Relaxed structures: I4/mmm VNi3(001) on Fm-3m Cu(110)

3 cells of VNi3(001) on 4 of Cu(110), with [100] along [001]; the film is strained by +2.5% and −3.4% in the plane and +0.8% along its normal. The learned potential PET-MAD placed the film on the substrate, for up to three pairs of terminations. DFT then relaxed up to 6 Å on each side of the interface, with the rest of the substrate held and the rest of the film rigid, and the same atoms of each slab alone.

The interface (40 Cu, 36 Ni and 12 V atoms), relaxed in r2SCAN+rVV10:
88
Lattice="0 3.5694 0 -10.0957 0 0 0 0 40.32" pbc="T T F"
Cu -8.83 1.783 7.45
Cu -6.306 1.783 7.45
Cu -3.782 1.783 7.45
Cu -1.258 1.783 7.45
Cu -10.092 3.568 8.586
Cu -7.568 3.568 8.586
Cu -5.044 3.568 8.586
Cu -2.52 3.568 8.586
Cu -8.829 1.785 9.883
Cu -6.305 1.785 9.883
Cu -3.781 1.785 9.883
Cu -1.257 1.785 9.883
Cu -10.094 0 11.118
Cu -7.57 0 11.118
Cu -5.046 0 11.118
Cu -2.523 0 11.118
Cu -8.834 1.785 12.356
Cu -6.31 1.785 12.356
Cu -3.786 1.785 12.356
Cu -1.262 1.785 12.356
Cu -7.566 0 13.593
Cu -5.041 0 13.637
Cu -2.533 0 13.639
Cu -0.009 0 13.595
Cu -8.837 1.785 14.823
Cu -6.298 1.785 14.87
Cu -3.788 1.785 14.929
Cu -1.279 1.785 14.874
Cu -7.568 0 16.053
Cu -0.011 0 16.057
Cu -5.042 0 16.174
Cu -2.537 0 16.179
Cu -8.839 1.785 17.303
Cu -6.309 1.785 17.399
Cu -1.273 1.785 17.408
Cu -3.791 1.785 17.573
Cu -10.036 0 18.47
Cu -7.638 0 18.465
Cu -5.162 0 18.663
Cu -2.426 0 18.673
V -8.862 1.785 20.352
V -5.506 1.785 20.483
V -2.131 1.785 20.49
Ni -7.105 0.001 20.646
Ni -3.814 0.001 20.62
Ni -0.534 0.001 20.64
Ni -8.867 0 22.284
Ni -7.192 1.785 22.279
Ni -3.818 1.785 22.288
Ni -0.442 1.785 22.276
Ni -5.484 0.001 22.369
Ni -2.149 0.001 22.372
V -7.192 0.001 24.107
V -3.818 0 24.13
V -0.443 0.001 24.108
Ni -8.866 1.785 24.084
Ni -5.507 1.785 24.098
Ni -2.128 1.785 24.098
Ni -8.866 0.001 25.879
Ni -5.5 0.001 25.879
Ni -2.135 0.001 25.879
Ni -7.183 1.785 25.899
Ni -3.817 1.785 25.899
Ni -0.452 1.785 25.899
Ni -7.183 0 27.681
Ni -3.817 0 27.681
Ni -0.452 0 27.681
V -8.865 1.785 27.681
V -5.5 1.785 27.681
V -2.135 1.785 27.681
Ni -7.182 1.785 29.441
Ni -3.817 1.785 29.441
Ni -0.452 1.785 29.441
Ni -8.865 0 29.459
Ni -5.499 0 29.459
Ni -2.134 0 29.459
Ni -8.866 1.785 31.247
Ni -5.5 1.785 31.247
Ni -2.135 1.785 31.247
V -7.182 0.001 31.254
V -3.817 0.001 31.254
V -0.452 0.001 31.254
Ni -8.864 0.001 32.909
Ni -5.498 0.001 32.909
Ni -2.133 0.001 32.909
Ni -7.181 1.785 32.928
Ni -3.816 1.785 32.928
Ni -0.451 1.785 32.928

The strained slab of I4/mmm VNi3(001) alone (36 Ni and 12 V atoms), relaxed in r2SCAN+rVV10:
48
Lattice="0 3.5694 0 -10.0957 0 0 0 0 25.6" pbc="T T F"
V -8.867 1.785 6.579
V -5.501 1.785 6.579
V -2.136 1.785 6.579
Ni -7.184 3.569 6.669
Ni -3.819 3.568 6.669
Ni -0.454 3.568 6.669
Ni -7.184 1.784 8.352
Ni -3.819 1.784 8.352
Ni -0.454 1.784 8.352
Ni -8.867 3.569 8.394
Ni -5.502 3.569 8.395
Ni -2.136 3.569 8.395
Ni -8.867 1.784 10.165
Ni -5.502 1.784 10.166
Ni -2.136 1.784 10.166
V -7.185 3.568 10.188
V -3.82 3.568 10.188
V -0.454 3.568 10.188
Ni -8.867 3.568 11.946
Ni -5.502 3.568 11.946
Ni -2.137 3.568 11.946
Ni -7.184 1.784 11.967
Ni -3.819 1.784 11.967
Ni -0.454 1.784 11.967
V -8.867 1.783 13.748
V -5.502 1.783 13.748
V -2.137 1.783 13.748
Ni -7.184 3.568 13.748
Ni -3.819 3.568 13.748
Ni -0.454 3.568 13.748
Ni -7.184 1.783 15.508
Ni -3.819 1.783 15.508
Ni -0.454 1.783 15.508
Ni -8.867 3.568 15.526
Ni -5.501 3.568 15.526
Ni -2.136 3.568 15.526
V -7.184 0 17.322
V -3.819 0 17.322
V -0.454 0 17.322
Ni -8.867 1.784 17.314
Ni -5.502 1.784 17.314
Ni -2.137 1.784 17.314
Ni -7.183 1.783 18.995
Ni -3.818 1.783 18.995
Ni -0.453 1.783 18.995
Ni -8.865 3.569 18.976
Ni -5.5 3.569 18.976
Ni -2.135 3.569 18.976

The interface (40 Cu, 36 Ni and 12 V atoms), relaxed in r2SCAN+rVV10:
88
Lattice="0 3.5694 0 -10.0957 0 0 0 0 38.4" pbc="T T F"
Cu -8.83 1.783 6.517
Cu -6.306 1.783 6.517
Cu -3.782 1.783 6.517
Cu -1.258 1.783 6.517
Cu -10.092 3.568 7.652
Cu -7.568 3.568 7.652
Cu -5.044 3.568 7.652
Cu -2.52 3.568 7.652
Cu -8.829 1.785 8.949
Cu -6.305 1.785 8.949
Cu -3.781 1.785 8.949
Cu -1.257 1.785 8.949
Cu -10.094 0 10.184
Cu -7.57 0 10.184
Cu -5.046 0 10.184
Cu -2.523 0 10.184
Cu -8.834 1.785 11.423
Cu -6.31 1.785 11.423
Cu -3.786 1.785 11.423
Cu -1.262 1.785 11.423
Cu -7.584 0 12.653
Cu -5.036 0 12.653
Cu -2.511 0 12.713
Cu -0.014 0 12.713
Cu -8.863 1.785 13.942
Cu -6.311 1.785 13.88
Cu -3.759 1.785 13.942
Cu -1.263 1.785 14.02
Cu -7.587 0 15.1
Cu -5.035 0 15.1
Cu -2.507 0 15.271
Cu -0.019 0 15.271
Cu -6.311 1.785 16.349
Cu -8.829 1.785 16.486
Cu -3.793 1.785 16.486
Cu -1.263 1.784 16.717
Cu -7.473 0 17.492
Cu -5.15 0 17.492
Cu -9.923 3.569 17.764
Cu -2.699 3.569 17.764
Ni -6.311 1.783 19.291
Ni -9.721 1.783 19.483
Ni -2.902 1.783 19.483
Ni -8.082 3.568 19.619
Ni -4.541 3.568 19.619
Ni -1.264 3.568 19.608
V -7.989 1.783 21.2
V -4.634 1.783 21.2
Ni -6.312 3.568 21.178
V -1.264 1.783 21.256
Ni -9.696 3.568 21.3
Ni -2.928 3.568 21.3
Ni -9.664 1.783 23.036
Ni -6.312 1.783 23.001
Ni -2.96 1.783 23.037
Ni -7.977 3.568 23.05
Ni -4.646 3.568 23.05
Ni -1.264 3.568 23.087
Ni -7.994 1.783 24.813
Ni -4.629 1.783 24.813
Ni -1.264 1.783 24.813
V -9.677 3.568 24.813
V -6.312 3.568 24.813
V -2.946 3.568 24.813
Ni -9.677 1.783 26.615
Ni -6.311 1.783 26.615
Ni -2.946 1.783 26.615
Ni -7.995 3.568 26.594
Ni -4.629 3.568 26.594
Ni -1.264 3.568 26.594
Ni -9.676 0 28.386
Ni -6.311 0 28.386
Ni -2.946 0 28.386
V -7.996 1.784 28.372
V -4.631 1.784 28.372
V -1.266 1.784 28.372
Ni -9.676 1.784 30.166
Ni -6.311 1.784 30.166
Ni -2.945 1.784 30.166
Ni -7.994 3.567 30.195
Ni -4.629 3.567 30.195
Ni -1.263 3.567 30.195
Ni -7.993 1.784 31.906
Ni -4.627 1.784 31.906
Ni -1.262 1.784 31.906
V -9.675 0.001 31.957
V -6.31 0.001 31.957
V -2.945 0.001 31.957

The strained slab of I4/mmm VNi3(001) alone (36 Ni and 12 V atoms), relaxed in r2SCAN+rVV10:
48
Lattice="0 3.5694 0 -10.0957 0 0 0 0 25.6" pbc="T T F"
Ni -9.677 1.782 6.615
Ni -6.312 1.782 6.615
Ni -2.947 1.782 6.614
Ni -7.995 3.567 6.587
Ni -4.629 3.567 6.587
Ni -1.264 3.567 6.587
V -7.995 1.783 8.287
V -4.63 1.783 8.287
V -1.264 1.783 8.287
Ni -9.677 3.567 8.253
Ni -6.312 3.567 8.254
Ni -2.947 3.567 8.253
Ni -9.677 1.782 10.066
Ni -6.312 1.782 10.066
Ni -2.947 1.782 10.066
Ni -7.995 3.567 10.091
Ni -4.629 3.567 10.091
Ni -1.264 3.567 10.091
Ni -7.995 1.782 11.852
Ni -4.63 1.782 11.852
Ni -1.264 1.782 11.852
V -9.677 3.567 11.851
V -6.312 3.567 11.851
V -2.947 3.567 11.851
Ni -7.995 3.567 13.633
Ni -4.63 3.567 13.633
Ni -1.265 3.567 13.633
Ni -9.677 1.782 13.653
Ni -6.312 1.782 13.653
Ni -2.947 1.782 13.653
V -7.997 1.783 15.411
V -4.631 1.783 15.411
V -1.266 1.783 15.411
Ni -9.677 3.569 15.425
Ni -6.311 3.569 15.425
Ni -2.946 3.569 15.425
Ni -9.676 1.783 17.205
Ni -6.311 1.783 17.205
Ni -2.946 1.783 17.205
Ni -7.994 3.567 17.234
Ni -4.629 3.567 17.234
Ni -1.264 3.567 17.234
Ni -7.993 1.784 18.945
Ni -4.628 1.784 18.945
Ni -1.263 1.784 18.945
V -9.676 0 18.995
V -6.311 0 18.995
V -2.945 0 18.995
